Relaxed point defects in Sc9Tl7O24 (P-1)

Each is one defect in a periodic cell, named by the atoms that it adds and removes. Nearby atoms may have rearranged, and its site needn't be the most stable one. Unless it was free, the lattice is the bulk crystal's, which may come from another functional.

One O vacancy (O47Sc18Tl14), relaxed in r2SCAN:
79
Lattice="-5.8963 4.1254 -7.1795 5.8336 -4.2263 -7.1864 5.794 -16.7941 -14.4185" pbc="T T T"
O 4.91 -15.034 -25.267
O 3.234 -13.465 -23.61
Tl 5.504 -13.884 -23.384
O 6.775 -15.815 -23.257
O 3.956 -10.752 -21.767
Tl 5.768 -16.834 -21.6
O 4.66 -14.712 -21.43
O 1.979 -12.626 -21.368
Sc 8.954 -19.095 -21.338
Sc 6.035 -13.838 -20.021
O 6.892 -15.811 -19.922
Tl 3.227 -11.587 -19.877
O 9.155 -17.593 -19.793
O 5.447 -11.92 -19.551
O 4.979 -14.425 -18.274
O 2.306 -12.752 -18.324
Tl 5.629 -16.697 -18.236
Tl 2.813 -8.234 -18.176
O 2.07 -5.999 -18.19
O 3.641 -10.244 -18.098
Sc 8.723 -18.892 -18.021
O 0.616 -8.423 -17.808
Tl 3.098 -11.779 -16.392
O 6.364 -16.062 -16.305
Sc 5.546 -14.014 -16.276
O 5.361 -11.853 -16.257
Tl 0.068 -3.455 -16.3
O 7.569 -13.752 -16.207
O 3.485 -7.638 -16.226
Sc 2.617 -5.601 -16.171
O 3.395 -14.055 -16.052
Sc 8.492 -15.67 -16.017
O 0.454 -5.728 -16.023
Sc 5.533 -10.298 -14.667
O 0.782 -8.52 -14.667
O 3.379 -10.498 -14.608
O 0.44 -2.19 -14.561
Sc 2.872 -8.427 -14.366
Sc -0.06 -0.118 -14.375
O 5.327 -14.702 -14.231
Tl 8.32 -12.731 -14.176
O 2.337 -6.356 -14.176
O 4.961 -8.35 -14.122
Sc 0.179 -6.537 -14.139
O 5.272 -11.156 -12.775
Sc -2.746 -1.207 -12.8
O 2.341 -2.848 -12.736
Sc 3.132 -11.259 -12.592
O 0.327 -5.025 -12.571
O -1.877 -3.16 -12.626
Sc 0.167 -2.9 -12.563
Tl 5.668 -13.425 -12.52
O 2.285 -9.225 -12.496
O -0.631 -0.84 -12.491
Tl 2.633 -5.101 -12.391
O 5.236 -8.518 -11.076
Sc 5.826 -10.499 -10.819
O 1.994 -6.623 -10.827
Sc -0.051 -6.307 -10.808
Sc 2.869 -2.191 -10.763
O 3.713 -10.889 -10.575
Tl 0.093 -0.204 -10.558
Tl 3.013 -8.569 -10.534
O 0.733 -2.478 -10.536
O 3.429 -4.172 -10.441
O 0.287 -4.981 -9.239
O -3.401 0.711 -8.99
Tl 2.639 -5.512 -8.92
O -1.137 -1.069 -8.857
Sc -0.262 -3.06 -8.754
O 3.779 -7.496 -8.691
Sc -3.205 2.193 -7.456
O 3.761 -4.265 -7.429
O 1.096 -2.164 -7.349
O 1.727 -6.1 -6.99
O -1.03 -1.075 -5.539
Tl 0.272 -2.993 -5.413
O 2.542 -3.42 -5.171
O 0.858 -1.837 -3.522
